Relaxed structures from a DFT study of interstitial H near the interface of amorphous Al2O3 on amorphous InGaZn4O7

They can include metastable forms and reference structures, such as a clean host or a free molecule. Learned potentials proposed many of the starting structures, and made any amorphous part.

A periodic cell (Al52Ga11HIn11O155Zn44, charge +1), relaxed in HSE06:
274
Lattice="11 0 0 0 11 0 0 0 25.5228" pbc="T T T"
Al 3.621 1.343 0.026
Zn 3.557 4.368 0.038
Zn 0.561 1.337 0.177
O 5.503 3.856 0.162
O 8.577 7.768 0.177
Al 10.695 4.577 0.323
Zn 2.255 6.965 0.355
Zn 10.532 7.903 0.424
Zn 5.101 8.641 0.375
Ga 6.651 0.5 0.493
O 7.014 9.733 0.568
In 7.594 5.836 0.666
O 3.21 8.837 0.767
Zn 8.629 2.299 1.406
O 3.006 5.602 1.42
O 6.028 7.207 1.42
O 3.954 1.864 1.685
O 10.444 1.556 1.822
O 6.876 1.361 2.1
O 7.781 3.981 2.055
O 10.877 4.469 2.109
O 0.88 7.597 2.092
In 7.757 8.457 2.108
In 5.733 3.192 2.247
Zn 4.475 6.521 2.361
Zn 1.369 5.695 2.559
O 8.671 6.59 2.554
Zn 2.379 8.894 2.599
Zn 10.714 10.897 2.778
Ga 3.069 0.96 3.041
O 9.547 9.357 2.95
O 1.689 10.682 3.042
Zn 0.345 2.791 3.152
O 4.898 4.875 3.29
Zn 10.499 7.688 3.525
In 8.95 4.82 3.63
O 3.812 7.911 3.608
O 6.97 9.582 3.637
O 4.41 0.011 3.843
Zn 6.321 0.634 3.845
O 2.187 2.438 3.806
O 5.537 2.536 4.359
O 1.974 5.454 4.435
Zn 5.294 8.946 4.432
In 3.469 3.857 4.595
Ga 8.656 10.003 4.593
O 10.224 3.399 4.688
O 10.293 0.158 4.781
Zn 5.779 5.721 4.816
O 0.948 8.389 4.852
O 9.969 6.312 5.018
Zn 2.627 7.305 5.059
Zn 1.07 10.342 5.114
O 7.593 5.004 5.277
O 7.682 0.418 5.355
O 6.371 7.366 5.552
Zn 4.279 0.481 5.727
In 0.401 4.838 5.725
O 8.94 8.631 5.792
Zn 9.42 1.531 5.928
Ga 8.147 6.858 5.897
O 4.647 4.645 6.061
O 2.419 0.225 6.207
In 6.452 3.222 6.168
O 5.093 9.742 6.199
In 10.772 7.972 6.574
O 1.795 3.578 6.697
O 3.27 7.72 6.829
Zn 6.647 10.789 6.911
O 5.385 1.456 7.04
Zn 1.494 1.666 6.971
O 8.188 2.445 7.145
Zn 5.344 8.12 7.212
O 0.566 6.179 7.398
Zn 2.791 9.58 7.44
O 10.709 1.461 7.608
O 0.779 9.437 7.551
O 8.716 6.887 7.73
Zn 4.68 5.125 7.934
O 6.244 4.04 8.183
Zn 2.325 6.798 8.205
Zn 9.698 2.854 8.526
Ga 1.948 3.82 8.542
O 5.595 6.755 8.535
O 6.791 9.633 8.452
Zn 4.22 1.192 8.579
Zn 0.073 10.829 8.659
Zn 6.97 2.351 8.772
Zn 7.298 5.64 8.788
Zn 10.234 5.739 8.904
O 3.836 10.31 8.932
O 2.578 2.148 8.993
O 3.115 5.115 9.096
In 8.347 8.483 9.161
O 8.78 4.473 9.296
O 0.374 4.045 9.417
O 9.513 10.122 9.69
O 2.371 7.742 9.832
O 5.683 1.404 9.938
O 8.552 2.049 10.095
Zn 5.691 10.224 10.064
O 10.404 7.131 10.246
O 1.158 10.972 10.306
O 7.545 7.07 10.443
Zn 5.553 7.295 10.391
In 2.846 9.621 10.695
Ga 8.521 0.345 10.759
In 2.147 1.688 11.042
Ga 8.421 3.727 11.019
Ga 1.054 7.292 10.979
Zn 3.511 5.137 11.09
O 4.754 8.844 11.234
O 7.167 10.339 11.348
Ga 5.439 2.431 11.419
O 6.633 3.857 11.393
Zn 0.363 4.394 11.387
Zn 10.754 9.967 11.403
O 3.772 3.247 11.652
O 3.496 0.324 11.844
Zn 8.985 6.92 11.798
O 9.566 4.922 11.853
O 4.93 6.148 11.927
O 1.701 5.781 11.964
O 1.193 8.801 12.015
O 0.663 2.639 12.118
O 9.666 0.377 12.189
O 9.429 8.622 12.692
Zn 6.433 5.296 12.76
Zn 4.78 7.881 12.966
Zn 7.8 9.631 13.036
O 5.677 1.574 13.134
Ga 10.178 1.886 13.078
O 8.535 2.79 13.109
Al 4.112 0.573 13.456
O 7.97 6.163 13.645
Zn 0.081 8.612 13.693
Zn 4.162 3.436 13.798
Zn 9.31 4.786 13.84
Al 2 6.131 13.758
O 3.061 7.544 13.852
O 6.366 8.326 14.124
O 3.183 1.803 14.189
Ga 7.052 2.414 14.166
Zn 1.484 2.727 14.261
O 6.073 4.066 14.321
O 0.181 1.224 14.389
O 2.67 4.615 14.382
O 0.459 6.803 14.371
O 4.217 10.018 14.388
O 10.816 3.905 14.466
O 7.22 10.653 14.627
O 1.277 9.68 14.849
Al 7.574 7.287 14.981
Al 2.853 8.898 14.952
Al 5.801 9.771 15.264
Al 0.373 0.026 15.575
O 7.799 1.914 15.811
O 9.077 7.905 15.811
Al 8.113 0.211 16.005
Al 10.736 6.838 15.99
O 9.708 10.479 15.961
Al 5.828 4.756 16.054
O 4.273 5.706 16.081
O 4.611 3.24 16.224
Al 10.935 4.083 16.206
Al 3.081 4.285 16.234
O 1.623 3.174 16.292
O 9.632 5.481 16.294
O 6.808 6.37 16.27
O 5.352 0.173 16.573
O 1.026 5.629 16.634
O 3.093 8.27 16.577
O 6.318 8.89 16.717
O 7.255 4.132 17.001
Al 9.701 9.069 17.007
O 0.884 0.521 17.1
O 0.249 8.217 17.08
Al 4.87 1.776 17.173
O 9.969 3.05 17.228
Al 8.01 2.602 17.519
Al 8.347 5.401 17.49
Al 3.588 6.493 17.529
Al 1.616 1.968 17.576
H 1.195 5.691 17.586
O 7.753 10.941 17.733
Al 1.851 8.61 17.827
Al 6.407 7.499 17.851
O 3.296 1.502 17.965
O 3.071 4.745 17.99
Al 6.088 10.252 17.997
O 6.212 2.289 18.261
O 5.043 6.577 18.522
O 7.75 6.639 18.608
O 2.373 7.157 18.632
O 9.484 9.443 18.711
O 2.223 9.99 18.824
O 8.87 1.89 18.985
O 1.132 2.946 18.963
O 9.105 4.588 19.035
Al 10.224 3.129 19.063
O 5.992 8.835 19.107
Al 8.959 0.147 19.245
Al 3.334 0.29 19.249
O 5.094 0.123 19.339
Al 2.535 4.161 19.566
Al 5.774 3.086 19.744
O 3.979 3.099 20.13
O 6.464 4.685 20.078
O 1.126 5.303 20.058
O 0.732 8.405 20.148
Al 10.006 8.494 20.081
Al 8.192 5.629 20.152
Al 5.208 5.913 20.152
O 10.681 0.259 20.272
Al 2.019 6.961 20.357
Al 1.176 10.138 20.425
O 9.364 6.974 20.478
Al 5.052 8.632 20.593
O 7.774 10.843 20.56
O 3.57 5.564 20.654
O 2.457 0.386 20.78
Al 6.115 0.337 20.871
O 10.5 3.061 20.917
O 3.323 8.312 20.977
O 5.938 2.06 21.172
O 5.867 7.156 21.224
Al 0.542 4.384 21.418
Al 10.739 1.458 21.647
O 9.511 9.18 21.646
O 5.311 9.978 21.668
Al 4.305 2.611 21.862
O 2.16 3.782 22.015
O 8.363 5.548 22.024
O 1.832 6.634 22.145
Al 9.029 7.291 22.199
Al 8.425 10.501 22.228
O 0.958 10.056 22.36
O 9.242 1.146 22.522
Al 3.276 5.325 22.52
Al 2.351 0.31 22.57
O 3.966 1.133 22.764
O 4.713 4.073 22.826
Al 2.984 8.06 22.754
O 1.073 1.62 22.896
O 6.85 0.315 22.999
O 10.771 4.822 22.961
O 7.642 7.919 23.033
Al 5.98 7.212 23.112
O 4.213 6.814 23.17
Al 8.944 4.588 23.344
O 10.441 7.493 23.275
O 7.551 3.381 23.406
Al 10.626 9.305 23.374
Al 5.075 10.554 23.389
Al 7.902 1.663 23.546
O 3.264 9.837 23.48
Al 1.64 3.259 23.747
Al 0.817 6.353 23.657
O 8.979 9.952 23.89
Al 6.04 4.211 24.015
O 2.271 5.076 24.082
O 5.758 8.863 24.091
O 6.536 5.869 24.235
O 1.942 7.862 24.218
Al 7.716 8.895 24.554
O 3.006 2.722 24.74
Al 2.126 9.566 24.997
O 5.052 0.408 25.078
O 0.387 3.155 25.074
O 9.079 4.743 25.123
O 0.307 9.534 25.082
O 8.022 1.474 25.268
O 0.352 6.147 25.422
O 2.178 0.315 25.494

A periodic cell (Al52Ga11HIn11O155Zn44, charge +1), relaxed in HSE06:
274
Lattice="11 0 0 0 11 0 0 0 25.5228" pbc="T T T"
Al 3.619 1.347 0.004
Zn 3.532 4.367 0.023
Zn 0.564 1.355 0.189
O 5.491 3.879 0.165
O 8.565 7.752 0.164
Al 10.699 4.575 0.312
Zn 2.219 7.01 0.406
Zn 10.517 7.892 0.416
Zn 5.096 8.631 0.377
Ga 6.643 0.493 0.501
O 7.008 9.725 0.562
In 7.585 5.825 0.679
O 3.205 8.857 0.771
Zn 8.614 2.301 1.41
O 2.995 5.603 1.397
O 6.019 7.197 1.419
O 3.93 1.873 1.663
O 10.435 1.56 1.816
O 6.86 1.367 2.099
O 7.764 3.985 2.06
O 10.881 4.466 2.094
O 0.884 7.594 2.083
In 7.753 8.454 2.107
In 5.71 3.198 2.26
Zn 4.46 6.515 2.365
O 8.673 6.589 2.547
Zn 1.369 5.681 2.567
Zn 2.372 8.914 2.62
Zn 10.714 10.902 2.794
O 9.54 9.358 2.946
Ga 3.054 0.971 3.036
O 1.678 10.696 3.024
Zn 0.336 2.796 3.154
O 4.87 4.878 3.305
Zn 10.498 7.694 3.526
In 8.936 4.826 3.64
O 3.8 7.912 3.609
O 6.959 9.582 3.63
O 4.401 0.022 3.827
O 2.181 2.454 3.793
Zn 6.31 0.644 3.85
O 5.534 2.544 4.36
O 1.962 5.464 4.441
Zn 5.288 8.943 4.435
In 3.444 3.86 4.634
Ga 8.64 10.005 4.593
O 10.213 3.409 4.68
O 10.27 0.162 4.784
Zn 5.756 5.723 4.831
O 0.931 8.388 4.848
O 9.963 6.314 5.022
Zn 2.614 7.314 5.07
Zn 1.015 10.334 5.196
O 7.579 5.02 5.28
O 7.667 0.42 5.354
O 6.347 7.373 5.559
Zn 4.259 0.488 5.712
In 0.388 4.839 5.734
O 8.923 8.63 5.788
Zn 9.409 1.533 5.945
Ga 8.123 6.863 5.907
O 4.64 4.645 6.085
O 2.408 0.241 6.204
In 6.442 3.225 6.184
O 5.07 9.747 6.193
In 10.751 7.946 6.578
O 1.799 3.593 6.686
O 3.243 7.73 6.845
Zn 6.619 10.808 6.907
O 5.367 1.464 7.021
Zn 1.509 1.671 7.031
O 8.182 2.459 7.149
Zn 5.319 8.132 7.224
O 0.558 6.171 7.419
Zn 2.783 9.599 7.435
O 0.747 9.474 7.481
O 10.697 1.475 7.609
O 8.72 6.899 7.732
Zn 4.683 5.129 7.968
O 6.25 4.05 8.196
Zn 2.321 6.804 8.239
Ga 1.964 3.846 8.536
O 5.595 6.767 8.542
O 6.76 9.661 8.45
Zn 4.23 1.195 8.575
Zn 9.694 2.864 8.554
Zn 0.041 10.828 8.647
Zn 6.989 2.373 8.804
Zn 7.307 5.635 8.831
O 2.559 2.138 8.921
Zn 10.242 5.732 8.949
O 3.833 10.314 8.927
O 3.116 5.13 9.124
In 8.319 8.517 9.12
O 0.396 4.028 9.438
O 8.787 4.474 9.357
O 9.505 10.12 9.702
O 5.675 1.42 9.939
O 2.366 7.744 9.868
O 8.556 2.049 10.093
Zn 5.699 10.252 10.088
O 10.456 7.125 10.276
O 1.165 10.969 10.267
O 7.537 7.106 10.417
Zn 5.531 7.292 10.402
In 2.846 9.627 10.689
Ga 8.561 0.368 10.815
In 2.136 1.701 10.986
Ga 8.422 3.691 11.114
Ga 1.091 7.274 11.063
Zn 3.483 5.117 11.198
O 4.755 8.856 11.245
Ga 5.402 2.477 11.402
O 6.606 3.894 11.388
Zn 0.396 4.41 11.394
Zn 10.782 9.963 11.397
O 7.169 10.396 11.375
O 3.707 3.201 11.559
Zn 8.985 6.963 11.723
O 3.461 0.329 11.838
O 9.593 4.947 11.863
O 4.939 6.154 11.957
O 1.712 5.783 12.065
O 1.197 8.811 12.062
O 9.776 0.408 12.18
O 0.717 2.661 12.167
O 9.402 8.637 12.678
Zn 6.46 5.303 12.793
O 8.471 2.658 12.92
Zn 4.733 7.872 12.973
Zn 7.748 9.595 13.028
O 5.623 1.637 13.145
Ga 10.181 1.952 13.111
Al 4.099 0.567 13.432
O 7.981 6.23 13.643
Zn 0.019 8.59 13.71
Zn 9.643 5.282 13.813
O 3.024 7.547 13.926
Zn 4.282 3.292 14.041
Al 2.007 6.095 13.973
Ga 7.104 2.422 14.119
O 6.329 8.349 14.105
Zn 1.537 2.717 14.162
O 3.175 1.707 14.3
O 2.703 4.471 14.275
O 0.268 6.682 14.287
O 10.581 3.786 14.419
O 6.143 4.061 14.368
O 4.213 10.021 14.354
O 0.164 1.285 14.456
O 7.21 10.654 14.618
Al 2.845 8.965 14.943
O 1.232 9.662 14.852
Al 7.538 7.325 14.981
Al 5.784 9.785 15.251
Al 0.36 0.03 15.582
O 7.796 1.901 15.776
O 8.989 7.837 15.874
Al 8.124 0.192 15.988
O 9.712 10.434 15.969
Al 10.756 3.784 16.132
Al 5.889 4.782 16.08
O 4.316 5.674 16.093
O 1.867 6.039 16.126
Al 0.223 6.716 16.093
O 4.529 3.284 16.232
Al 2.956 4.443 16.151
O 6.745 6.398 16.225
O 1.488 3.286 16.327
O 5.316 0.185 16.567
O 10.132 5.438 16.634
O 3.157 8.458 16.607
O 6.307 8.907 16.701
O 7.409 4.184 16.975
Al 9.704 8.975 16.971
O 0.907 0.567 17.081
Al 4.821 1.794 17.129
O 0.313 8.214 17.071
O 9.843 2.894 17.271
Al 3.503 6.702 17.293
Al 7.96 2.552 17.515
Al 1.608 2.018 17.6
Al 8.572 5.369 17.572
O 7.731 10.994 17.726
Al 6.405 7.46 17.789
Al 1.868 8.691 17.869
O 3.284 1.557 17.988
Al 6.072 10.25 17.977
O 2.837 4.688 18.084
H 1.959 5.103 18.099
O 6.173 2.351 18.192
O 4.971 6.577 18.419
O 7.763 6.599 18.566
O 2.399 7.203 18.601
O 9.486 9.44 18.673
O 2.223 10.064 18.851
O 1.067 2.898 19.032
O 8.758 1.897 19.086
Al 10.166 3.064 19.131
O 9.157 4.582 19.122
O 5.984 8.819 19.075
Al 8.935 0.138 19.235
O 5.11 0.142 19.343
Al 3.349 0.349 19.278
Al 5.809 3.072 19.731
Al 2.515 4.073 19.848
O 6.444 4.693 20.036
O 1.094 5.339 20.044
Al 5.18 5.929 20.052
O 0.736 8.439 20.112
Al 10.004 8.512 20.063
O 4.02 3.042 20.172
Al 8.161 5.644 20.161
O 10.675 0.281 20.264
Al 2.009 6.984 20.32
Al 1.174 10.177 20.433
O 9.342 6.999 20.464
O 3.575 5.531 20.633
Al 5.055 8.622 20.564
O 7.783 10.777 20.562
O 2.465 0.417 20.804
Al 6.142 0.303 20.877
O 10.444 3.068 20.972
O 3.328 8.305 20.956
O 6.027 2.045 21.154
O 5.863 7.132 21.171
Al 0.437 4.452 21.396
O 9.545 9.186 21.648
Al 10.737 1.459 21.662
O 5.318 9.951 21.661
Al 4.433 2.564 21.884
O 2.101 3.821 21.875
O 8.354 5.561 22.019
O 1.836 6.653 22.118
Al 9.038 7.304 22.19
Al 8.432 10.479 22.235
O 0.958 10.081 22.362
O 9.247 1.123 22.536
Al 3.283 5.331 22.488
Al 2.368 0.317 22.586
Al 2.993 8.054 22.737
O 4.015 1.108 22.76
O 4.715 4.056 22.82
O 1.096 1.643 22.877
O 6.853 0.3 22.989
O 10.742 4.856 22.966
O 7.636 7.941 22.994
O 4.224 6.8 23.136
Al 5.989 7.201 23.076
O 10.448 7.496 23.269
O 7.54 3.376 23.405
Al 8.916 4.604 23.354
Al 10.631 9.306 23.373
Al 5.086 10.528 23.388
Al 7.902 1.654 23.547
O 3.27 9.826 23.466
Al 0.831 6.36 23.648
Al 1.639 3.259 23.702
O 8.98 9.936 23.896
Al 6.035 4.216 24.024
O 2.261 5.042 24.009
O 5.756 8.842 24.089
O 6.556 5.87 24.209
O 1.967 7.843 24.214
Al 7.707 8.883 24.549
O 3.021 2.722 24.688
O 0.399 3.162 25.049
Al 2.13 9.562 24.985
O 5.049 0.396 25.076
O 9.073 4.737 25.13
O 0.315 9.512 25.076
O 8.011 1.47 25.268
O 2.17 0.326 25.431
O 0.362 6.142 25.408

A periodic cell (Al52Ga11HIn11O155Zn44, net moment 1 μB), relaxed in HSE06:
274
Lattice="11 0 0 0 11 0 0 0 25.5228" pbc="T T T"
Al 3.63 1.355 0.031
Zn 3.586 4.406 0.038
Zn 0.568 1.351 0.191
O 5.538 3.91 0.163
O 8.57 7.765 0.161
Al 10.704 4.6 0.336
Zn 2.245 6.989 0.365
Zn 10.525 7.918 0.428
Zn 5.097 8.642 0.362
Ga 6.652 0.504 0.498
O 7.013 9.737 0.564
In 7.58 5.829 0.66
O 3.209 8.851 0.767
Zn 8.631 2.297 1.418
O 3.006 5.623 1.421
O 6.018 7.208 1.409
O 3.971 1.866 1.689
O 10.445 1.559 1.827
O 6.879 1.365 2.103
O 7.784 3.981 2.06
O 10.882 4.489 2.118
O 0.879 7.609 2.092
In 7.757 8.456 2.099
In 5.733 3.201 2.259
Zn 4.473 6.53 2.374
O 8.659 6.589 2.541
Zn 1.377 5.71 2.574
Zn 2.377 8.911 2.612
Zn 10.739 10.899 2.803
O 9.546 9.364 2.935
Ga 3.065 0.965 3.044
O 1.693 10.692 3.026
Zn 0.346 2.8 3.153
O 4.884 4.88 3.3
Zn 10.501 7.704 3.538
In 8.951 4.829 3.633
O 3.803 7.917 3.617
O 6.963 9.581 3.624
O 4.412 0.018 3.837
Zn 6.315 0.645 3.85
O 2.191 2.455 3.788
O 5.551 2.547 4.357
O 1.973 5.463 4.444
Zn 5.296 8.942 4.437
In 3.454 3.86 4.627
Ga 8.644 10.005 4.581
O 10.219 3.396 4.683
O 10.276 0.155 4.783
Zn 5.764 5.718 4.83
O 0.927 8.373 4.865
O 9.976 6.298 5.013
Zn 2.616 7.317 5.077
O 7.674 0.417 5.349
O 7.589 5.021 5.276
Zn 0.995 10.31 5.25
O 6.349 7.37 5.556
Zn 4.264 0.473 5.722
In 0.4 4.827 5.733
O 8.932 8.616 5.753
Zn 9.423 1.54 5.931
Ga 8.124 6.861 5.898
O 4.649 4.641 6.08
O 2.416 0.227 6.209
In 6.452 3.22 6.179
O 5.088 9.742 6.194
In 10.738 7.92 6.596
O 1.815 3.584 6.677
O 3.248 7.729 6.85
Zn 6.634 10.805 6.907
O 5.377 1.457 7.019
Zn 1.525 1.664 7.036
O 8.19 2.452 7.137
Zn 5.331 8.136 7.232
O 0.568 6.152 7.421
O 0.732 9.482 7.451
Zn 2.776 9.587 7.45
O 10.706 1.469 7.595
O 8.749 6.914 7.715
Zn 4.693 5.118 7.966
O 6.263 4.043 8.185
Zn 2.334 6.784 8.239
O 6.766 9.642 8.442
Zn 9.707 2.856 8.543
Ga 1.981 3.831 8.532
O 5.608 6.756 8.532
Zn 4.24 1.178 8.576
Zn 0.045 10.827 8.647
Zn 6.997 2.366 8.8
Zn 7.32 5.626 8.83
O 2.564 2.116 8.9
O 3.839 10.297 8.927
Zn 10.266 5.71 8.968
O 3.127 5.119 9.113
In 8.333 8.512 9.129
O 8.798 4.465 9.336
O 0.41 4.002 9.431
O 9.511 10.12 9.689
O 5.689 1.4 9.928
O 2.356 7.739 9.856
O 8.568 2.038 10.069
Zn 5.707 10.238 10.088
O 10.466 7.115 10.276
O 1.176 10.953 10.255
O 7.548 7.086 10.399
Zn 5.539 7.273 10.395
In 2.852 9.604 10.697
Ga 8.577 0.368 10.814
In 2.147 1.679 10.981
Ga 8.434 3.666 11.104
Ga 1.102 7.255 11.077
Zn 3.485 5.094 11.225
O 4.771 8.838 11.238
O 6.614 3.876 11.348
Ga 5.408 2.458 11.393
Zn 0.43 4.381 11.398
Zn 10.788 9.952 11.406
O 7.182 10.394 11.365
O 3.709 3.171 11.499
Zn 8.99 6.946 11.718
O 3.483 0.306 11.824
O 9.618 4.91 11.834
O 4.955 6.137 11.94
O 1.731 5.757 12.045
O 1.207 8.802 12.058
O 9.802 0.422 12.162
O 0.741 2.636 12.175
O 9.412 8.655 12.621
Zn 6.469 5.274 12.767
O 8.461 2.621 12.889
Zn 4.749 7.849 12.978
Zn 7.765 9.6 13.022
O 5.626 1.628 13.136
Ga 10.189 1.959 13.135
Al 4.116 0.529 13.423
O 8.005 6.214 13.569
Zn 10.996 8.569 13.715
Zn 9.684 5.271 13.78
O 3.029 7.531 13.885
Al 2.027 6.068 14.028
Ga 7.12 2.405 14.117
Zn 4.308 3.246 14.081
O 6.367 8.339 14.091
Zn 1.56 2.662 14.167
O 2.729 4.423 14.238
O 0.248 6.643 14.203
O 3.187 1.652 14.296
O 6.191 4.057 14.342
O 4.238 9.983 14.343
O 10.535 3.716 14.396
O 0.167 1.225 14.452
O 7.225 10.663 14.607
O 1.239 9.621 14.85
Al 7.607 7.308 14.919
Al 2.859 8.918 14.947
Al 5.812 9.771 15.242
Al 0.344 10.973 15.592
O 9.14 7.831 15.666
O 7.807 1.889 15.774
Al 8.136 0.177 15.998
Al 5.9 4.786 16.046
O 4.348 5.691 16.008
O 1.829 6.024 15.991
Al 0.178 6.727 16.027
O 9.699 10.385 16.006
Al 10.765 3.77 16.109
Al 2.964 4.435 16.142
O 4.585 3.245 16.161
O 6.82 6.402 16.193
O 1.494 3.256 16.265
O 5.33 0.165 16.562
O 10.112 5.419 16.572
O 3.19 8.414 16.595
O 6.423 8.931 16.689
O 7.389 4.162 16.988
Al 9.691 8.886 17.002
O 0.901 0.552 17.073
Al 4.833 1.786 17.112
O 0.339 8.191 17.058
O 9.831 2.915 17.266
Al 3.476 6.495 17.387
Al 1.62 2.004 17.542
Al 7.945 2.521 17.53
Al 8.59 5.31 17.547
O 7.732 0.065 17.748
Al 6.37 7.465 17.736
Al 1.915 8.658 17.827
O 3.056 4.733 17.925
O 3.287 1.534 17.952
H 8.825 7.491 18.038
Al 6.094 10.266 17.98
O 6.156 2.348 18.21
O 5.008 6.554 18.414
O 7.718 6.551 18.546
O 2.413 7.205 18.628
O 9.562 9.551 18.69
O 2.212 10.036 18.845
O 1.092 2.955 18.93
O 5.97 8.815 19.047
O 8.783 1.943 19.114
Al 10.205 3.096 19.119
O 9.192 4.615 19.126
O 5.095 0.131 19.334
Al 8.958 0.188 19.256
Al 3.334 0.332 19.253
Al 2.509 4.199 19.482
Al 5.734 3.111 19.721
O 3.944 3.128 20.103
O 6.456 4.708 20.058
O 1.141 5.304 20.081
Al 5.188 5.949 20.065
Al 10.003 8.548 20.057
Al 8.174 5.62 20.189
O 0.726 8.417 20.171
O 10.696 0.298 20.292
Al 2.032 6.973 20.336
O 9.235 7.073 20.435
Al 1.18 10.16 20.43
O 3.576 5.592 20.633
Al 5.052 8.657 20.559
O 7.768 10.83 20.564
O 2.462 0.423 20.792
Al 6.114 0.361 20.87
O 10.539 3.053 20.957
O 3.326 8.344 20.973
O 5.902 2.084 21.145
O 5.866 7.168 21.175
Al 0.592 4.37 21.436
Al 10.758 1.456 21.687
O 9.541 9.216 21.654
O 5.317 9.991 21.658
Al 4.251 2.649 21.846
O 2.21 3.767 22.047
O 8.419 5.562 22.026
O 1.85 6.646 22.138
Al 9.033 7.329 22.181
Al 8.421 10.511 22.232
O 0.965 10.086 22.37
O 9.246 1.151 22.538
Al 3.298 5.348 22.505
Al 2.36 0.331 22.582
Al 2.991 8.079 22.741
O 3.969 1.16 22.77
O 4.727 4.094 22.815
O 1.083 1.635 22.939
O 6.846 0.343 22.988
O 10.811 4.82 22.974
O 7.639 7.951 23
Al 5.985 7.232 23.074
O 4.227 6.838 23.153
O 10.45 7.501 23.254
O 7.572 3.401 23.397
Al 8.98 4.597 23.351
Al 10.627 9.319 23.365
Al 5.078 10.574 23.381
Al 7.904 1.679 23.549
O 3.273 9.854 23.479
Al 0.836 6.37 23.652
Al 1.663 3.283 23.777
O 8.972 9.958 23.894
Al 6.055 4.234 23.996
O 2.296 5.104 24.085
O 5.765 8.877 24.083
O 6.555 5.893 24.199
O 1.952 7.878 24.211
Al 7.708 8.899 24.548
O 3.033 2.75 24.763
Al 2.129 9.58 24.992
O 5.058 0.419 25.076
O 0.411 3.178 25.102
O 9.091 4.753 25.128
O 0.308 9.541 25.076
O 8.017 1.488 25.27
O 0.356 6.168 25.416
O 2.184 0.331 25.483
